Relaxed crystal structures

YFeNi4 (P-6m2), relaxed in r2SCAN:
{"group": "P-6m2", "cell": {"a": 4.941, "c": 3.874}, "sites": [["Y", "1a", 0, 0, 0], ["Fe", "1c", "1/3", "2/3", 0], ["Ni", "1e", "2/3", "1/3", 0], ["Ni", "3k", 0.5015, 0.4985, 0.5]]}

Fe3NiSi4 (R3), relaxed in r2SCAN:
{"group": "R3", "cell": {"a": 6.238, "c": 7.702}, "sites": [["Ni", "3a", 0, 0, 0.14], ["Fe", "9b", 0.3523, 0.4211, 0.2852], ["Si", "3a", 0, 0, 0.8366], ["Si", "9b", 0.9609, 0.2324, 0.3891]]}

FeNiGe (F-43m), relaxed in r2SCAN:
{"group": "F-43m", "cell": {"a": 5.54}, "sites": [["Ge", "4a", 0, 0, 0], ["Fe", "4b", 0.5, 0.5, 0.5], ["Ni", "4c", 0.25, 0.25, 0.25]]}

Fe5Ni4Ge4 (P-43m), relaxed in r2SCAN:
{"group": "P-43m", "cell": {"a": 5.601}, "sites": [["Fe", "1a", 0, 0, 0], ["Fe", "4e", 0.2529, 0.2529, 0.2529], ["Ge", "4e", 0.7442, 0.7442, 0.7442], ["Ni", "1b", 0.5, 0.5, 0.5], ["Ni", "3d", 0.5, 0, 0]]}

FeNiSn (F-43m), relaxed in r2SCAN:
{"group": "F-43m", "cell": {"a": 5.828}, "sites": [["Sn", "4a", 0, 0, 0], ["Fe", "4b", 0.5, 0.5, 0.5], ["Ni", "4c", 0.25, 0.25, 0.25]]}

Fe3NiAs2 (I-42d), relaxed in r2SCAN:
{"group": "I-42d", "cell": {"a": 5.531, "c": 11.008}, "sites": [["Ni", "4a", 0, 0, 0], ["Fe", "4b", 0, 0, 0.5], ["As", "8d", 0.2554, 0.25, 0.125], ["Fe", "8d", 0.7472, 0.25, 0.125]]}

Fe3Ni4As4 (P-43m), relaxed in r2SCAN:
{"group": "P-43m", "cell": {"a": 5.499}, "sites": [["Fe", "3c", 0, 0.5, 0.5], ["Ni", "4e", 0.2533, 0.2533, 0.2533], ["As", "1b", 0.5, 0.5, 0.5], ["As", "3d", 0.5, 0, 0]]}

Fe3Ni4As4 (I-42m), relaxed in r2SCAN:
{"group": "I-42m", "cell": {"a": 5.521, "c": 10.902}, "sites": [["Fe", "2b", 0, 0, 0.5], ["Fe", "4d", 0, 0.5, 0.25], ["Ni", "8i", 0.256, 0.256, 0.1271], ["As", "4c", 0, 0.5, 0], ["As", "4e", 0, 0, 0.2427]]}

Fe4Ni5As5 (I-4), relaxed in r2SCAN:
{"group": "I-4", "cell": {"a": 8.683, "c": 5.577}, "sites": [["Fe", "8g", 0.2009, 0.4013, -0.0005], ["Ni", "2c", 0, 0.5, 0.25], ["Ni", "8g", 0.2055, 0.8969, 0.2575], ["As", "2b", 0, 0, 0.5], ["As", "8g", 0.2076, 0.404, 0.4985]]}

Fe3Ni4Sb4 (I-42m), relaxed in r2SCAN:
{"group": "I-42m", "cell": {"a": 5.808, "c": 11.517}, "sites": [["Fe", "2b", 0, 0, 0.5], ["Fe", "4d", 0, 0.5, 0.25], ["Ni", "8i", 0.2666, 0.2666, 0.1292], ["Sb", "4c", 0, 0.5, 0], ["Sb", "4e", 0, 0, 0.2329]]}

Fe3Ni4As4 (P4mm), relaxed in r2SCAN:
{"group": "P4mm", "cell": {"a": 5.05, "c": 5.945}, "sites": [["Ni", "4d", 0.2488, 0.2488, 0], ["Fe", "1b", 0.5, 0.5, 0.3401], ["Fe", "2c", 0.5, 0, 0.6568], ["As", "2c", 0.5, 0, 0.2574], ["As", "1a", 0, 0, 0.7231], ["As", "1b", 0.5, 0.5, 0.7377]]}

Fe3Ni4As4 (C2/m), relaxed in r2SCAN:
{"group": "C2/m", "cell": {"a": 10.152, "b": 10.19, "c": 5.91, "beta": 90.94}, "sites": [["Ni", "4g", 0, 0.1255, 0], ["Ni", "4g", 0, 0.3742, 0], ["Ni", "8j", 0.2514, 0.1252, -0.0056], ["Fe", "4i", 0.3752, 0, 0.3263], ["Fe", "8j", 0.1277, 0.2447, 0.3334], ["As", "4i", 0.1275, 0, 0.267], ["As", "4i", 0.6278, 0, 0.2673], ["As", "8j", 0.377, 0.2522, 0.2634]]}
